Relaxed structures from a DFT study of interstitial H in amorphous Ga2O3

They can include metastable forms and reference structures, such as a clean host or a free molecule. Learned potentials proposed many of the starting structures, and made any amorphous part.

A periodic cell (Ga72HO108, charge +1), relaxed in HSE06:
181
Lattice="12.9124 0 0 0 12.9124 0 0 0 12.9124" pbc="T T T"
H 2.276 6.769 0.115
O 4.687 3.144 0.165
O 0.436 8.864 0.641
Ga 0.264 3.363 0.766
Ga 7.916 2.089 0.937
O 11.302 3.446 0.949
O 0.861 1.658 0.975
O 7.373 10.287 1.003
Ga 8.197 11.954 1.042
O 7.022 0.502 1.115
O 9.211 5.246 1.11
Ga 0.848 10.539 1.222
Ga 7.404 5.204 1.363
O 11.495 6.242 1.354
Ga 3.772 9.467 1.419
O 2.698 10.903 1.506
Ga 10.966 0.206 1.613
Ga 0.386 6.416 1.572
O 0.119 12.217 1.621
O 4.456 5.113 1.669
O 9.941 11.571 1.72
O 9.405 1.416 1.835
O 6.931 3.45 1.769
Ga 3.717 12.467 1.762
O 0.989 4.629 1.888
Ga 5.026 3.301 2.025
Ga 4.691 6.954 2.107
O 5.349 8.818 2.082
O 2.934 7.972 2.19
O 4.808 1.397 2.279
Ga 10.623 4.666 2.274
O 6.702 6.527 2.402
O 5.191 11.623 2.506
Ga 0.735 0.848 2.724
Ga 6.568 10.143 2.808
Ga 6.335 0.269 2.88
O 2.574 0.327 2.973
O 11.733 1 3.061
O 7.725 11.763 3.095
O 0.386 7.145 3.24
O 0.93 10.029 3.199
Ga 9.403 10.915 3.412
O 9.518 3.658 3.483
Ga 1.701 8.39 3.473
Ga 9.096 1.886 3.611
O 4.143 3.367 3.743
Ga 0.733 4.3 3.716
O 11.893 4.907 3.722
O 8.5 9.361 3.689
O 1.155 2.517 3.785
Ga 3.776 1.493 3.933
O 7.312 1.565 3.904
O 9.72 6.348 4.007
O 4.58 6.518 3.979
Ga 6.411 6.436 4.213
Ga 11.68 6.776 4.19
O 11.049 8.538 4.409
Ga 3.683 4.988 4.517
Ga 1.434 11.251 4.473
O 10.834 11.315 4.528
O 5.31 0.333 4.595
O 0.58 12.846 4.584
O 5.932 10.192 4.667
Ga 11.562 0.216 4.815
Ga 8.983 4.82 4.781
O 7.129 4.855 4.789
O 1.885 5.27 4.813
Ga 9.156 7.988 4.779
O 3.164 10.753 4.934
O 9.804 0.894 4.964
Ga 4.801 11.58 5.097
O 7.246 7.636 5.295
O 2.184 8.101 5.271
Ga 1.205 1.68 5.458
Ga 11.635 9.906 5.456
O 2.975 1.082 5.551
Ga 6.651 1.313 5.665
O 12.291 1.722 5.804
O 0.452 10.44 5.844
O 12.416 6.526 5.955
Ga 6.43 9.079 6.045
O 4.658 4.987 6.108
Ga 3.1 9.395 6.244
O 7.773 2.772 6.264
Ga 6.256 3.994 6.269
Ga 1.308 6.788 6.256
O 9.85 4.518 6.386
O 5.298 2.338 6.497
O 9.704 7.382 6.497
O 7.606 0.042 6.679
Ga 9.385 0.458 6.7
O 1.832 2.827 6.821
O 4.711 8.661 6.786
O 5 11.909 6.948
Ga 11.139 5.676 7.004
O 10.955 12.449 6.984
Ga 3.552 1.981 7.162
O 7.509 10.036 7.195
Ga 11.716 2.476 7.309
O 11.613 9.44 7.285
O 12.273 4.209 7.519
Ga 8.684 3.647 7.589
O 7.211 4.903 7.633
O 2.116 5.716 7.576
O 9.939 1.982 7.732
Ga 3.933 5.288 7.743
Ga 0.55 9.991 7.663
O 2.468 10.421 7.657
Ga 6.676 11.629 7.667
O 1.19 8.173 7.768
Ga 1.186 4.12 7.888
Ga 10.441 8.187 7.921
O 3.123 0.57 8.343
O 3.792 3.575 8.412
Ga 3.743 11.559 8.43
Ga 11.824 12.676 8.573
O 12.496 1.539 8.713
O 4.96 6.423 8.681
O 10.803 6.417 8.68
Ga 4.942 8.582 8.681
Ga 6.793 6.268 8.759
O 6.766 8.167 8.838
O 5.081 10.39 9.032
O 0.072 11.301 9.01
Ga 7.886 9.679 9.194
O 9.267 3.802 9.326
O 9.611 8.915 9.319
O 7.572 11.619 9.267
Ga 1.746 7.843 9.471
O 1.222 3.69 9.636
Ga 9.884 1.831 9.677
O 10.537 0.03 9.868
O 8.135 1.372 9.892
Ga 9.749 5.49 9.895
O 3.526 8.187 9.928
Ga 2.522 0.68 10.103
O 8.029 6.196 10.136
Ga 4.301 3.497 10.159
O 6.062 3.876 10.309
O 3.156 11.861 10.277
Ga 0.015 2.494 10.441
O 0.967 6.524 10.427
O 0.799 9.049 10.563
O 3.664 1.911 10.828
Ga 0.048 10.681 10.792
Ga 7.314 12.651 10.829
O 11.105 2.565 10.887
Ga 7.254 2.673 10.855
O 0.924 0.969 11.01
Ga 1.58 4.939 11.053
O 8.304 9.85 11.085
O 3.445 4.805 11.204
Ga 9.969 8.97 11.21
O 11.136 10.53 11.304
O 6.279 1.202 11.503
Ga 10.384 12.196 11.545
O 10.388 5.202 11.573
Ga 4.289 8.124 11.607
O 6.143 8.256 11.624
O 6.031 11.399 11.607
Ga 7.387 6.885 11.736
Ga 4.197 11.389 11.689
O 11.323 7.763 11.769
O 0.464 3.773 11.937
Ga 0.243 7.932 11.96
O 8.675 12.392 12.134
Ga 6.887 9.871 12.22
O 0.868 11.425 12.217
Ga 4.681 1.493 12.34
O 8.535 2.879 12.284
Ga 10.315 3.508 12.292
O 8.898 7.661 12.415
O 3.959 9.721 12.455
O 6.511 5.555 12.649
Ga 0.386 0.217 12.742
O 11.392 0.337 12.707
Ga 4.599 5.085 12.712
O 1.319 6.508 12.888
Ga 10.293 6.548 12.902
O 3.96 6.91 12.892
O 3.862 12.85 12.858

A periodic cell (Ga72HO108, charge +1), relaxed in r2SCAN:
181
Lattice="12.9124 0 0 0 12.9124 0 0 0 12.9124" pbc="T T T"
Ga 10.232 6.544 0.008
O 4.18 6.884 0.087
O 4.778 3.095 0.168
Ga 0.295 3.338 0.685
O 0.358 8.801 0.832
O 0.905 1.643 0.945
Ga 7.894 2.072 0.902
O 11.346 3.437 0.906
O 7.376 10.267 0.987
Ga 8.182 11.937 1.005
O 7.002 0.488 1.094
O 9.239 5.143 1.057
Ga 0.873 10.51 1.31
Ga 7.435 5.162 1.359
O 11.464 6.287 1.367
Ga 0.4 6.515 1.433
Ga 3.825 9.479 1.438
O 2.719 10.891 1.518
Ga 10.932 0.279 1.588
O 0.191 12.212 1.626
O 1.022 4.695 1.725
O 4.461 5.033 1.731
O 9.948 11.608 1.679
O 9.403 1.466 1.815
O 6.967 3.418 1.807
Ga 3.739 12.463 1.758
Ga 4.699 6.941 2.043
Ga 5.065 3.253 2.052
O 2.934 7.985 2.15
O 5.385 8.82 2.118
O 4.803 1.361 2.293
Ga 10.676 4.654 2.251
O 6.737 6.521 2.342
O 5.201 11.611 2.538
Ga 0.77 0.873 2.719
Ga 6.622 10.11 2.839
Ga 6.345 0.248 2.89
O 2.589 0.282 3.011
O 11.765 1.037 3.019
O 7.742 11.778 3.087
O 0.42 7.118 3.188
O 0.936 10.05 3.239
Ga 1.713 8.393 3.441
Ga 9.434 10.948 3.38
O 9.557 3.689 3.487
Ga 9.079 1.938 3.596
Ga 0.799 4.364 3.574
O 8.522 9.38 3.614
O 1.209 2.571 3.728
O 11.941 4.892 3.676
O 4.229 3.33 3.8
O 7.3 1.581 3.896
O 4.609 6.544 3.935
Ga 3.782 1.474 3.959
O 9.752 6.38 3.979
Ga 11.697 6.774 4.137
Ga 6.441 6.453 4.158
O 11.086 8.547 4.384
Ga 3.75 4.993 4.471
Ga 1.463 11.31 4.491
O 10.874 11.341 4.478
O 0.59 12.907 4.592
O 5.313 0.338 4.65
O 1.946 5.308 4.689
O 5.976 10.193 4.705
Ga 11.6 0.258 4.788
O 7.2 4.886 4.757
Ga 9.059 4.866 4.797
Ga 9.163 8.033 4.752
O 9.835 0.924 4.914
O 3.184 10.769 4.952
Ga 4.83 11.564 5.12
O 7.236 7.672 5.236
O 2.199 8.125 5.233
Ga 11.665 9.929 5.42
Ga 1.219 1.846 5.466
O 2.954 1.158 5.58
Ga 6.646 1.37 5.662
O 12.3 1.829 5.787
O 0.468 10.48 5.849
O 12.443 6.466 5.917
O 4.75 5.034 6.067
Ga 1.357 6.735 6.114
Ga 6.43 9.057 6.099
O 7.837 2.802 6.233
Ga 6.326 4.034 6.24
Ga 3.111 9.389 6.247
O 9.961 4.54 6.399
O 9.579 7.48 6.478
O 7.655 0.106 6.635
O 5.329 2.39 6.566
Ga 9.436 0.531 6.657
O 4.705 8.642 6.829
O 1.834 2.976 6.861
O 10.97 12.456 6.934
O 5.036 11.808 7.012
Ga 11.306 5.599 7.085
Ga 3.532 2.058 7.184
O 7.554 10.07 7.171
O 11.611 9.445 7.251
Ga 11.833 2.479 7.378
O 2.257 5.75 7.383
Ga 8.755 3.669 7.577
O 7.289 4.943 7.6
Ga 0.564 9.926 7.642
Ga 6.78 11.698 7.585
O 9.998 2.016 7.725
Ga 4.027 5.352 7.693
O 1.161 8.116 7.74
O 2.467 10.4 7.662
O 12.378 4.199 7.787
Ga 10.408 8.209 7.87
Ga 1.337 4.285 8.132
O 3.173 0.593 8.329
O 3.75 3.693 8.471
Ga 3.756 11.499 8.473
Ga 11.788 12.575 8.559
Ga 6.878 6.318 8.712
O 5.026 6.429 8.723
O 10.812 6.453 8.656
O 6.771 8.196 8.742
Ga 4.883 8.494 8.75
O 12.465 1.421 8.753
O 0.071 11.224 9.005
Ga 7.863 9.688 9.16
O 9.278 3.81 9.339
O 9.597 8.941 9.292
O 4.92 10.253 9.265
O 7.507 11.617 9.253
Ga 1.663 7.585 9.414
O 1.422 3.014 9.535
Ga 9.88 1.798 9.661
O 1.214 5.817 9.733
O 8.125 1.36 9.836
O 10.496 12.884 9.847
Ga 9.77 5.509 9.886
O 3.406 8.002 9.993
Ga 2.514 0.713 10.057
O 8.066 6.241 10.125
H 2.068 3.186 10.232
Ga 4.357 3.576 10.195
O 6.113 3.917 10.256
O 3.112 11.885 10.275
Ga 12.856 2.299 10.501
O 0.68 8.813 10.528
Ga 0.063 10.575 10.749
O 3.613 1.988 10.836
Ga 7.259 2.667 10.809
Ga 7.299 12.64 10.819
O 11.068 2.524 10.915
O 0.917 0.818 11.054
O 8.262 9.867 11.068
Ga 9.893 8.98 11.186
O 3.423 4.8 11.323
O 11.137 10.492 11.292
O 6.247 1.199 11.429
Ga 1.57 5.2 11.415
O 6.112 8.231 11.537
Ga 10.4 12.168 11.547
O 10.425 5.214 11.561
Ga 4.236 8.061 11.641
Ga 4.199 11.34 11.63
O 6.035 11.408 11.643
Ga 7.34 6.849 11.737
O 0.553 3.699 11.818
O 11.203 7.788 11.772
Ga 0.05 8.099 12.109
O 8.681 12.415 12.115
O 8.517 2.857 12.25
Ga 6.842 9.829 12.215
O 0.843 11.242 12.242
Ga 4.664 1.463 12.313
Ga 10.273 3.534 12.301
O 8.812 7.646 12.466
O 3.966 9.692 12.456
O 6.559 5.447 12.626
O 0.987 6.538 12.55
O 11.431 0.307 12.695
Ga 0.431 0.098 12.771
Ga 4.641 5.04 12.78
O 3.847 12.821 12.836

A periodic cell (Ga72HO108, charge +1), relaxed in HSE06:
181
Lattice="12.9124 0 0 0 12.9124 0 0 0 12.9124" pbc="T T T"
Ga 10.226 6.547 0.004
O 4.185 6.891 0.085
O 4.781 3.095 0.161
Ga 0.28 3.338 0.68
O 0.365 8.822 0.83
O 0.877 1.646 0.938
Ga 7.907 2.087 0.92
O 11.332 3.456 0.895
O 7.378 10.27 0.986
Ga 8.181 11.933 1.006
O 7.034 0.498 1.102
O 9.229 5.163 1.065
Ga 7.425 5.172 1.349
Ga 0.888 10.517 1.309
O 11.452 6.287 1.365
Ga 0.382 6.482 1.443
Ga 3.828 9.476 1.437
O 2.733 10.895 1.519
Ga 10.92 0.294 1.584
O 0.212 12.213 1.617
O 1.002 4.678 1.737
O 4.462 5.033 1.718
O 9.944 11.625 1.688
O 9.415 1.492 1.832
O 6.967 3.43 1.803
Ga 3.75 12.466 1.752
Ga 5.067 3.257 2.042
Ga 4.697 6.941 2.04
O 5.385 8.827 2.124
Ga 10.665 4.663 2.248
O 2.945 7.99 2.158
O 4.838 1.371 2.293
O 6.719 6.514 2.341
O 5.214 11.627 2.523
Ga 0.778 0.869 2.704
Ga 6.614 10.125 2.836
Ga 6.358 0.254 2.889
O 2.607 0.335 2.969
O 11.773 1.019 3.012
O 7.743 11.778 3.085
O 0.411 7.118 3.182
O 0.957 10.042 3.238
Ga 1.711 8.38 3.435
Ga 9.433 10.955 3.38
O 9.557 3.703 3.499
Ga 9.089 1.95 3.615
Ga 0.784 4.358 3.585
O 8.525 9.393 3.61
O 1.178 2.567 3.738
O 11.933 4.906 3.671
O 4.21 3.333 3.78
Ga 3.801 1.478 3.945
O 7.317 1.575 3.907
O 4.601 6.524 3.927
O 9.754 6.397 3.995
Ga 11.693 6.782 4.147
Ga 6.428 6.449 4.154
O 11.088 8.549 4.402
Ga 3.736 4.985 4.469
Ga 1.454 11.284 4.506
O 10.863 11.344 4.493
O 5.324 0.34 4.646
O 0.607 12.889 4.563
O 1.936 5.304 4.689
Ga 9.15 8.05 4.746
O 5.97 10.217 4.703
Ga 11.611 0.25 4.767
O 7.203 4.901 4.774
Ga 9.058 4.886 4.801
O 9.856 0.936 4.924
O 3.183 10.78 4.964
Ga 4.827 11.579 5.138
O 7.209 7.692 5.201
O 2.186 8.129 5.237
Ga 11.648 9.931 5.44
Ga 1.233 1.815 5.453
O 2.969 1.143 5.56
Ga 6.653 1.368 5.666
O 12.326 1.767 5.812
O 12.437 6.463 5.931
O 0.453 10.48 5.857
O 4.739 5.013 6.062
Ga 1.349 6.746 6.131
Ga 6.424 9.071 6.082
O 7.832 2.806 6.242
Ga 6.326 4.035 6.244
Ga 3.111 9.391 6.245
O 9.956 4.561 6.402
O 9.502 7.56 6.484
O 7.661 0.11 6.643
O 5.332 2.385 6.564
Ga 9.444 0.522 6.657
O 1.854 2.939 6.849
O 4.705 8.657 6.823
O 5.04 11.829 7.019
O 10.948 12.429 6.964
Ga 11.34 5.554 7.099
Ga 3.543 2.03 7.17
O 7.531 10.071 7.177
O 11.623 9.422 7.258
Ga 11.844 2.437 7.386
O 2.245 5.73 7.375
Ga 8.757 3.676 7.571
O 7.284 4.941 7.602
Ga 0.566 9.92 7.646
Ga 6.781 11.702 7.59
O 10.007 2.009 7.724
Ga 4.021 5.349 7.684
O 2.463 10.408 7.652
O 12.404 4.16 7.765
O 1.184 8.12 7.753
Ga 10.401 8.201 7.861
Ga 1.366 4.244 8.103
O 3.171 0.589 8.333
O 3.732 3.701 8.473
Ga 3.753 11.499 8.471
O 10.797 6.438 8.63
Ga 11.778 12.557 8.574
Ga 6.873 6.329 8.697
O 5.025 6.438 8.688
Ga 4.886 8.504 8.742
O 12.463 1.399 8.77
O 6.766 8.199 8.759
O 0.061 11.207 9.011
Ga 7.869 9.685 9.156
O 4.915 10.259 9.248
O 9.295 3.811 9.32
O 9.599 8.928 9.291
O 7.506 11.613 9.256
Ga 1.676 7.596 9.433
O 1.405 3.029 9.539
Ga 9.882 1.795 9.658
O 1.226 5.841 9.75
O 8.132 1.361 9.854
Ga 9.757 5.509 9.876
O 10.498 12.887 9.862
O 3.426 8.003 9.996
Ga 2.52 0.706 10.063
O 8.053 6.234 10.113
H 2.072 3.169 10.217
Ga 4.348 3.583 10.195
O 6.104 3.892 10.264
O 3.132 11.891 10.278
Ga 12.856 2.297 10.507
O 0.688 8.808 10.551
O 3.608 1.993 10.829
Ga 7.249 2.651 10.823
Ga 0.06 10.564 10.755
Ga 7.302 12.63 10.822
O 11.068 2.528 10.909
O 0.928 0.829 11.06
O 8.269 9.859 11.06
Ga 9.9 8.978 11.179
O 3.418 4.795 11.332
O 11.136 10.491 11.288
O 6.242 1.183 11.426
Ga 1.565 5.203 11.416
O 6.119 8.236 11.55
O 10.402 5.221 11.553
Ga 4.248 8.072 11.646
Ga 4.207 11.343 11.637
O 6.04 11.396 11.638
Ga 10.397 12.161 11.552
Ga 7.34 6.852 11.724
O 0.549 3.703 11.82
O 11.206 7.794 11.784
Ga 0.053 8.093 12.128
O 8.681 12.396 12.115
Ga 6.859 9.83 12.212
O 0.839 11.253 12.231
Ga 4.662 1.47 12.303
O 8.514 2.86 12.257
Ga 10.269 3.539 12.287
O 8.813 7.643 12.447
O 3.966 9.697 12.459
O 6.555 5.459 12.618
O 0.976 6.527 12.571
O 11.425 0.297 12.7
Ga 0.424 0.097 12.769
Ga 4.641 5.046 12.776
O 3.865 12.826 12.834

A periodic cell (Ga72HO108, charge +1), relaxed in r2SCAN:
181
Lattice="12.9124 0 0 0 12.9124 0 0 0 12.9124" pbc="T T T"
Ga 4.597 5.128 0.043
Ga 10.262 6.536 0.028
O 4.115 6.927 0.197
O 4.315 3.263 0.313
Ga 7.732 1.942 0.647
Ga 0.328 3.296 0.731
O 0.465 8.805 0.775
O 0.977 1.62 0.971
O 11.37 3.378 0.954
O 7.433 10.225 0.975
Ga 8.22 11.869 0.98
O 9.248 5.157 1.081
O 7.002 0.31 1.188
Ga 0.929 10.522 1.259
O 2.743 10.953 1.264
Ga 7.452 5.073 1.396
O 11.482 6.264 1.403
Ga 0.427 6.431 1.37
Ga 10.868 0.346 1.559
O 0.198 12.205 1.591
O 9.309 1.456 1.7
O 6.876 3.318 1.675
O 1.084 4.65 1.726
Ga 4.146 9.842 1.737
O 9.941 11.631 1.736
Ga 3.656 12.563 1.705
O 4.481 5.133 1.944
Ga 5.018 3.23 2.093
Ga 10.663 4.605 2.246
Ga 4.726 7.075 2.16
O 5.617 8.78 2.182
O 4.766 1.292 2.277
O 3.163 8.283 2.281
O 6.843 6.459 2.398
O 5.024 11.474 2.426
Ga 0.733 0.801 2.721
Ga 6.308 0.093 2.904
O 11.737 1.004 3.011
Ga 6.885 9.893 2.966
O 2.546 0.187 3.075
O 0.513 7.106 3.113
O 0.997 10.103 3.203
O 7.696 11.64 3.212
Ga 1.758 8.445 3.411
Ga 9.468 10.953 3.434
Ga 8.981 1.881 3.486
O 9.531 3.623 3.457
Ga 0.805 4.261 3.534
O 11.969 4.847 3.644
O 8.633 9.303 3.636
O 1.207 2.489 3.723
O 4.231 3.249 3.806
O 7.224 1.51 3.873
Ga 3.776 1.383 3.991
O 9.784 6.305 4.009
O 4.69 6.633 4.043
Ga 11.761 6.741 4.05
Ga 6.522 6.414 4.194
Ga 3.854 4.994 4.325
O 11.128 8.501 4.373
Ga 1.512 11.315 4.511
O 10.886 11.287 4.545
O 5.279 0.172 4.601
O 2.024 5.211 4.565
O 0.55 12.878 4.633
Ga 11.554 0.239 4.798
O 9.766 0.882 4.836
O 7.186 4.799 4.768
Ga 9.044 4.775 4.78
Ga 9.247 7.939 4.802
O 5.981 10.074 4.758
O 3.169 10.63 5.012
O 2.165 8.055 5.205
Ga 4.802 11.418 5.206
O 7.332 7.617 5.307
Ga 1.166 1.755 5.463
Ga 11.712 9.854 5.452
O 2.926 1.085 5.595
Ga 6.616 1.268 5.637
O 12.227 1.844 5.737
O 12.479 6.441 5.835
Ga 1.407 6.513 5.838
O 0.492 10.452 5.851
O 4.724 4.98 6.013
Ga 6.277 3.947 6.235
Ga 6.348 8.92 6.164
O 7.799 2.712 6.268
O 9.878 4.507 6.412
Ga 2.926 9.271 6.439
O 5.291 2.303 6.468
O 9.831 7.353 6.511
O 7.661 0.02 6.592
Ga 9.402 0.58 6.612
O 1.767 2.883 6.854
O 4.617 8.573 6.933
O 10.954 12.526 6.916
Ga 11.167 5.729 6.979
O 5.098 11.823 7.039
Ga 3.507 2.02 7.165
O 7.5 9.908 7.236
Ga 11.766 2.535 7.32
O 2.152 5.7 7.31
O 11.672 9.404 7.312
Ga 8.677 3.653 7.591
O 12.273 4.267 7.631
O 7.194 4.89 7.614
Ga 3.93 5.326 7.593
O 2.475 10.673 7.639
Ga 6.84 11.604 7.576
Ga 0.6 10.083 7.688
O 9.951 2.031 7.753
O 1.5 8.394 7.757
Ga 1.204 4.232 8.007
Ga 10.461 8.194 7.987
O 3.806 3.625 8.333
O 3.227 0.624 8.383
Ga 3.837 11.543 8.51
Ga 11.788 12.696 8.532
O 12.538 1.504 8.67
O 10.789 6.398 8.706
O 4.834 6.3 8.825
O 6.709 8.011 8.825
Ga 4.89 8.478 8.847
Ga 6.695 6.074 8.916
O 0.017 11.321 9.022
Ga 7.789 9.568 9.204
O 7.661 11.565 9.199
O 5.033 10.267 9.256
O 9.095 3.767 9.417
O 9.546 8.874 9.36
Ga 1.748 7.834 9.476
Ga 9.82 1.824 9.686
O 1.351 3.565 9.684
O 1.135 6.177 9.716
O 10.481 0.032 9.833
O 8.012 1.363 9.917
Ga 9.74 5.477 9.927
Ga 4.365 3.561 10.045
Ga 2.604 0.75 10.117
O 6.116 4.022 10.157
O 8.017 6.144 10.225
O 3.485 8.099 10.189
O 3.213 11.916 10.327
Ga 0.051 2.423 10.389
O 0.655 8.928 10.55
H 3.683 5.772 10.627
Ga 7.49 12.61 10.73
O 3.845 1.98 10.779
O 11.123 2.56 10.803
Ga 7.367 2.899 10.825
Ga 12.895 10.634 10.755
O 0.999 0.942 11.029
Ga 1.299 5.067 11.103
O 8.166 9.852 11.097
O 3.493 4.967 11.156
Ga 9.827 8.987 11.263
O 11.074 10.524 11.299
Ga 10.457 12.232 11.541
O 10.494 5.222 11.568
O 6.13 8.193 11.579
O 6.139 11.657 11.591
Ga 4.301 11.52 11.716
Ga 7.341 6.838 11.826
O 11.2 7.84 11.828
O 0.388 3.698 11.895
Ga 4.29 8.203 11.85
O 6.468 1.707 12.006
Ga 0.08 8.058 12.083
O 8.747 12.466 12.127
O 8.665 2.941 12.215
Ga 6.704 9.903 12.239
O 0.82 11.335 12.179
Ga 10.425 3.509 12.272
Ga 4.691 1.676 12.406
O 0.935 6.44 12.475
O 8.832 7.632 12.496
O 4.521 9.888 12.622
O 11.45 0.386 12.69
O 6.502 5.428 12.689
O 3.87 0.091 12.816
Ga 0.451 0.157 12.751

A periodic cell (Ga72HO108, charge +1), relaxed in HSE06:
181
Lattice="12.9124 0 0 0 12.9124 0 0 0 12.9124" pbc="T T T"
Ga 4.599 5.14 0.031
Ga 10.26 6.539 0.021
O 4.116 6.939 0.18
O 4.304 3.276 0.314
Ga 7.728 1.953 0.669
Ga 0.312 3.301 0.725
O 0.465 8.832 0.774
O 11.359 3.4 0.944
O 0.951 1.628 0.966
O 7.439 10.221 0.972
Ga 8.227 11.86 0.985
O 9.239 5.173 1.083
O 7.033 0.309 1.203
Ga 0.944 10.531 1.263
O 2.755 10.957 1.277
Ga 7.443 5.09 1.386
O 11.468 6.269 1.401
Ga 0.409 6.407 1.379
Ga 10.856 0.353 1.562
O 0.221 12.208 1.587
O 9.314 1.469 1.715
O 6.874 3.338 1.68
O 1.066 4.64 1.735
Ga 4.154 9.844 1.734
O 9.94 11.637 1.75
Ga 3.67 12.566 1.704
O 4.497 5.149 1.92
Ga 5.016 3.247 2.083
Ga 10.65 4.614 2.243
Ga 4.726 7.075 2.159
O 5.618 8.782 2.185
O 4.798 1.306 2.272
O 3.175 8.285 2.291
O 6.839 6.46 2.405
O 5.028 11.479 2.427
Ga 0.74 0.802 2.712
Ga 6.318 0.096 2.906
O 2.562 0.249 3.038
O 11.742 0.983 3.009
Ga 6.887 9.891 2.967
O 0.505 7.108 3.106
O 1.01 10.094 3.205
O 7.697 11.629 3.213
Ga 1.76 8.435 3.406
Ga 9.466 10.947 3.438
Ga 8.991 1.883 3.501
O 9.531 3.628 3.464
Ga 0.79 4.261 3.541
O 11.961 4.861 3.634
O 8.631 9.303 3.645
O 1.17 2.491 3.733
O 4.212 3.263 3.785
O 7.241 1.498 3.887
Ga 3.792 1.394 3.977
O 9.78 6.308 4.014
O 4.686 6.609 4.038
Ga 11.756 6.748 4.053
Ga 6.515 6.408 4.194
Ga 3.841 4.988 4.347
O 11.121 8.502 4.387
Ga 1.495 11.286 4.527
O 5.281 0.177 4.593
O 2.012 5.212 4.566
O 10.875 11.284 4.56
O 0.565 12.861 4.609
Ga 11.562 0.229 4.784
O 9.78 0.885 4.848
O 7.183 4.804 4.782
Ga 9.038 4.78 4.779
Ga 9.24 7.934 4.804
O 5.97 10.081 4.75
O 3.162 10.637 5.021
O 2.151 8.056 5.212
Ga 4.796 11.427 5.197
O 7.319 7.621 5.298
Ga 1.173 1.734 5.454
Ga 11.694 9.851 5.47
O 2.936 1.092 5.578
Ga 6.618 1.264 5.644
O 12.242 1.785 5.763
O 12.473 6.437 5.834
Ga 1.399 6.51 5.84
O 0.474 10.448 5.861
O 4.71 4.97 6.026
Ga 6.34 8.927 6.146
Ga 6.271 3.947 6.243
O 7.783 2.712 6.281
O 9.863 4.508 6.409
Ga 2.924 9.274 6.442
O 5.286 2.302 6.459
O 9.827 7.353 6.508
O 7.659 0.02 6.602
Ga 9.405 0.558 6.615
O 1.768 2.853 6.853
O 4.617 8.586 6.93
O 10.935 12.498 6.943
Ga 11.164 5.71 6.97
O 5.099 11.842 7.022
Ga 3.51 2.007 7.159
O 7.488 9.903 7.226
Ga 11.757 2.506 7.321
O 2.135 5.68 7.305
O 11.675 9.388 7.319
Ga 8.672 3.652 7.588
O 12.271 4.241 7.588
O 7.189 4.888 7.615
Ga 3.915 5.316 7.607
O 2.473 10.682 7.632
Ga 6.828 11.593 7.572
Ga 0.6 10.082 7.693
O 9.945 2.015 7.753
O 1.515 8.41 7.775
Ga 1.195 4.201 7.979
Ga 10.469 8.175 7.984
O 3.791 3.614 8.339
O 3.231 0.624 8.389
Ga 3.833 11.564 8.493
Ga 11.775 12.685 8.545
O 12.519 1.495 8.683
O 10.785 6.378 8.693
O 4.835 6.294 8.816
O 6.703 8.025 8.833
Ga 4.9 8.518 8.837
Ga 6.691 6.096 8.89
O 0.009 11.312 9.025
Ga 7.809 9.565 9.19
O 5.054 10.307 9.211
O 7.683 11.549 9.178
O 9.11 3.759 9.399
O 9.552 8.855 9.353
Ga 1.776 7.865 9.495
Ga 9.817 1.825 9.689
O 1.304 3.596 9.674
O 1.184 6.213 9.746
O 10.482 0.035 9.851
Ga 9.727 5.468 9.916
O 8.016 1.344 9.951
Ga 4.367 3.551 10.045
Ga 2.611 0.742 10.127
O 6.116 3.979 10.159
O 8.004 6.14 10.204
O 3.519 8.141 10.177
O 3.236 11.921 10.328
Ga 0.045 2.427 10.392
H 3.682 5.758 10.62
O 0.675 8.935 10.575
Ga 7.528 12.564 10.717
O 3.841 1.978 10.786
O 11.117 2.56 10.809
Ga 12.905 10.634 10.76
Ga 7.347 2.865 10.853
O 1.007 0.957 11.029
Ga 1.287 5.078 11.103
O 8.182 9.851 11.082
O 3.503 4.959 11.152
Ga 9.84 8.985 11.253
O 11.085 10.521 11.292
O 10.471 5.225 11.561
O 6.144 8.207 11.586
O 6.158 11.646 11.578
Ga 10.469 12.224 11.55
Ga 4.322 11.529 11.716
Ga 7.346 6.841 11.805
O 11.208 7.845 11.835
Ga 4.308 8.218 11.847
O 0.392 3.705 11.895
O 6.455 1.725 12.055
Ga 0.084 8.064 12.1
O 8.759 12.434 12.13
O 8.659 2.937 12.223
Ga 6.73 9.904 12.234
O 0.824 11.355 12.169
Ga 10.412 3.515 12.266
Ga 4.678 1.689 12.419
O 0.918 6.44 12.494
O 8.838 7.63 12.47
O 4.522 9.898 12.619
O 11.45 0.373 12.702
O 6.502 5.446 12.681
O 3.89 0.09 12.82
Ga 0.449 0.162 12.753
